Relaxed structures: Ti4MoC5

In Ti4MoC5, one Ti atom in 16 (site 1 of 2) was replaced by Sc, Hf or W. All runs used one cell of 40 atoms, in which the atoms and the lattice relaxed.

Ti4MoC5 (R-3m), relaxed in r2SCAN:
{"group": "R-3m", "cell": {"a": 3.055, "c": 37.665}, "sites": [["C", "3b", 0, 0, 0.5], ["C", "6c", 0, 0, 0.0999], ["C", "6c", 0, 0, 0.2997], ["Mo", "3a", 0, 0, 0], ["Ti", "6c", 0, 0, 0.1998], ["Ti", "6c", 0, 0, 0.4004]]}

Ti4MoC5 (R-3m), relaxed in PBEsol:
{"group": "R-3m", "cell": {"a": 3.032, "c": 37.398}, "sites": [["C", "3b", 0, 0, 0.5], ["C", "6c", 0, 0, 0.1], ["C", "6c", 0, 0, 0.2997], ["Mo", "3a", 0, 0, 0], ["Ti", "6c", 0, 0, 0.1997], ["Ti", "6c", 0, 0, 0.4005]]}

Ti4MoC5 (R-3m), relaxed in r2SCAN+SOC:
{"group": "R-3m", "cell": {"a": 3.055, "c": 37.665}, "sites": [["C", "3b", 0, 0, 0.5], ["C", "6c", 0, 0, 0.0999], ["C", "6c", 0, 0, 0.2997], ["Mo", "3a", 0, 0, 0], ["Ti", "6c", 0, 0, 0.1998], ["Ti", "6c", 0, 0, 0.4004]]}

Sc substituting for Ti (site 1 of 2) in Ti4MoC5 (R-3m), 1 in 16, relaxed in r2SCAN:
{"group": "R3m", "cell": {"a": 6.132, "c": 37.787}, "sites": [["C", "3a", 0, 0, 0.0998], ["C", "3a", 0, 0, 0.2998], ["C", "3a", 0, 0, 0.5001], ["C", "3a", 0, 0, 0.6999], ["C", "3a", 0, 0, 0.9003], ["C", "9b", 0.0011, 0.5005, 0.6998], ["C", "9b", 0.0078, 0.5039, 0.0988], ["C", "9b", 0.1667, 0.3334, 0.6331], ["C", "9b", 0.1672, 0.3344, 0.2339], ["C", "9b", 0.1706, 0.3413, 0.8344], ["Mo", "3a", 0, 0, 0.9997], ["Mo", "9b", 0.1668, 0.3337, 0.3332], ["Sc", "3a", 0, 0, 0.8001], ["Ti", "3a", 0, 0, 0.2002], ["Ti", "3a", 0, 0, 0.4], ["Ti", "3a", 0, 0, 0.5997], ["Ti", "9b", 0.0002, 0.5001, 0.5997], ["Ti", "9b", 0.0003, 0.5001, 0.8003], ["Ti", "9b", 0.0003, 0.5002, 0.2], ["Ti", "9b", 0.1669, 0.3339, 0.7335]]}

Sc substituting for Ti (site 1 of 2) in Ti4MoC5 (R-3m), 1 in 16, relaxed in PBEsol:
{"group": "R3m", "cell": {"a": 6.085, "c": 37.509}, "sites": [["C", "3a", 0, 0, 0.0999], ["C", "3a", 0, 0, 0.2998], ["C", "3a", 0, 0, 0.5001], ["C", "3a", 0, 0, 0.7001], ["C", "3a", 0, 0, 0.9003], ["C", "9b", 0.001, 0.5005, 0.6999], ["C", "9b", 0.0076, 0.5038, 0.0989], ["C", "9b", 0.1667, 0.3334, 0.633], ["C", "9b", 0.1671, 0.3342, 0.2338], ["C", "9b", 0.1705, 0.341, 0.8344], ["Mo", "3a", 0, 0, 0.9998], ["Mo", "9b", 0.1672, 0.3344, 0.3332], ["Sc", "3a", 0, 0, 0.8001], ["Ti", "3a", 0, 0, 0.2004], ["Ti", "3a", 0, 0, 0.3999], ["Ti", "3a", 0, 0, 0.5996], ["Ti", "9b", 0.0002, 0.5001, 0.8003], ["Ti", "9b", 0.0003, 0.5001, 0.5996], ["Ti", "9b", 0.0004, 0.5002, 0.2], ["Ti", "9b", 0.1669, 0.3339, 0.7336]]}

Hf substituting for Ti (site 1 of 2) in Ti4MoC5 (R-3m), 1 in 16, relaxed in r2SCAN:
{"group": "R3m", "cell": {"a": 6.136, "c": 37.803}, "sites": [["C", "3a", 0, 0, 0.0997], ["C", "3a", 0, 0, 0.2998], ["C", "3a", 0, 0, 0.5003], ["C", "3a", 0, 0, 0.6999], ["C", "3a", 0, 0, 0.9004], ["C", "9b", 0.0007, 0.5003, 0.6998], ["C", "9b", 0.0067, 0.5034, 0.099], ["C", "9b", 0.1667, 0.3334, 0.6331], ["C", "9b", 0.1671, 0.3341, 0.2338], ["C", "9b", 0.1701, 0.3402, 0.8342], ["Hf", "3a", 0, 0, 0.8001], ["Mo", "3a", 0, 0, 0.9997], ["Mo", "9b", 0.0002, 0.5001, 0.9998], ["Ti", "3a", 0, 0, 0.2004], ["Ti", "3a", 0, 0, 0.3998], ["Ti", "3a", 0, 0, 0.5999], ["Ti", "9b", 0.0001, 0.5, 0.5998], ["Ti", "9b", 0.0001, 0.5001, 0.8003], ["Ti", "9b", 0.0016, 0.5008, 0.2004], ["Ti", "9b", 0.1676, 0.3352, 0.7331]]}

Hf substituting for Ti (site 1 of 2) in Ti4MoC5 (R-3m), 1 in 16, relaxed in PBEsol:
{"group": "R3m", "cell": {"a": 6.089, "c": 37.54}, "sites": [["C", "3a", 0, 0, 0.0997], ["C", "3a", 0, 0, 0.2997], ["C", "3a", 0, 0, 0.5002], ["C", "3a", 0, 0, 0.6999], ["C", "3a", 0, 0, 0.9004], ["C", "9b", 0.0006, 0.5003, 0.6999], ["C", "9b", 0.0071, 0.5035, 0.099], ["C", "9b", 0.1667, 0.3334, 0.633], ["C", "9b", 0.167, 0.3341, 0.2338], ["C", "9b", 0.1703, 0.3406, 0.8343], ["Hf", "3a", 0, 0, 0.8001], ["Mo", "3a", 0, 0, 0.9997], ["Mo", "9b", 0, 0.5, 0.9998], ["Ti", "3a", 0, 0, 0.2005], ["Ti", "3a", 0, 0, 0.3997], ["Ti", "3a", 0, 0, 0.5998], ["Ti", "9b", 0.0001, 0.5, 0.8003], ["Ti", "9b", 0.0001, 0.5001, 0.5997], ["Ti", "9b", 0.0015, 0.5007, 0.2004], ["Ti", "9b", 0.1675, 0.335, 0.7332]]}

W substituting for Ti (site 1 of 2) in Ti4MoC5 (R-3m), 1 in 16, relaxed in r2SCAN:
{"group": "R3m", "cell": {"a": 6.112, "c": 37.626}, "sites": [["C", "3a", 0, 0, 0.1001], ["C", "3a", 0, 0, 0.2996], ["C", "3a", 0, 0, 0.5], ["C", "3a", 0, 0, 0.7003], ["C", "3a", 0, 0, 0.9], ["C", "9b", 0.0001, 0.5001, 0.7003], ["C", "9b", 0.0003, 0.5001, 0.2997], ["C", "9b", 0.0003, 0.5001, 0.1], ["C", "9b", 0.0013, 0.5007, 0.8998], ["C", "9b", 0.1674, 0.3348, 0.8335], ["Mo", "3a", 0, 0, 0.0002], ["Mo", "9b", 0.1669, 0.3339, 0.3332], ["Ti", "3a", 0, 0, 0.4005], ["Ti", "3a", 0, 0, 0.5989], ["Ti", "3a", 0, 0, 0.8008], ["Ti", "9b", 0, 0.5, 0.1998], ["Ti", "9b", 0.0005, 0.5002, 0.5999], ["Ti", "9b", 0.0006, 0.5003, 0.4005], ["Ti", "9b", 0.1671, 0.3341, 0.1333], ["W", "3a", 0, 0, 0.1994]]}

W substituting for Ti (site 1 of 2) in Ti4MoC5 (R-3m), 1 in 16, relaxed in PBEsol:
{"group": "R3m", "cell": {"a": 6.068, "c": 37.356}, "sites": [["C", "3a", 0, 0, 0.1001], ["C", "3a", 0, 0, 0.2995], ["C", "3a", 0, 0, 0.5], ["C", "3a", 0, 0, 0.7004], ["C", "3a", 0, 0, 0.9], ["C", "9b", 0.0001, 0.5, 0.7004], ["C", "9b", 0.0002, 0.5001, 0.2996], ["C", "9b", 0.0003, 0.5001, 0.1], ["C", "9b", 0.0008, 0.5004, 0.8999], ["C", "9b", 0.1671, 0.3341, 0.8334], ["Mo", "3a", 0, 0, 0.0001], ["Mo", "9b", 0.1668, 0.3336, 0.3333], ["Ti", "3a", 0, 0, 0.4005], ["Ti", "3a", 0, 0, 0.599], ["Ti", "3a", 0, 0, 0.8007], ["Ti", "9b", 0.0005, 0.5002, 0.5999], ["Ti", "9b", 0.0005, 0.5002, 0.4005], ["Ti", "9b", 0.1667, 0.3333, 0.5331], ["Ti", "9b", 0.167, 0.334, 0.1333], ["W", "3a", 0, 0, 0.1994]]}

W substituting for Ti (site 1 of 2) in Ti4MoC5 (R-3m), 1 in 16, relaxed in r2SCAN+SOC:
{"group": "R3m", "cell": {"a": 6.112, "c": 37.625}, "sites": [["C", "3a", 0, 0, 0.1], ["C", "3a", 0, 0, 0.2997], ["C", "3a", 0, 0, 0.5], ["C", "3a", 0, 0, 0.7004], ["C", "3a", 0, 0, 0.8999], ["C", "9b", 0.0016, 0.5008, 0.4998], ["C", "9b", 0.1667, 0.3334, 0.6331], ["C", "9b", 0.1668, 0.3336, 0.2334], ["C", "9b", 0.1668, 0.3336, 0.0337], ["C", "9b", 0.1674, 0.3347, 0.4335], ["Mo", "3a", 0, 0, 0.9998], ["Mo", "9b", 0.0006, 0.5003, 0.0001], ["Ti", "3a", 0, 0, 0.1992], ["Ti", "3a", 0, 0, 0.4011], ["Ti", "3a", 0, 0, 0.5995], ["Ti", "9b", 0.0008, 0.5004, 0.2], ["Ti", "9b", 0.1667, 0.3334, 0.1335], ["Ti", "9b", 0.1669, 0.3338, 0.7334], ["Ti", "9b", 0.167, 0.334, 0.9329], ["W", "3a", 0, 0, 0.8006]]}
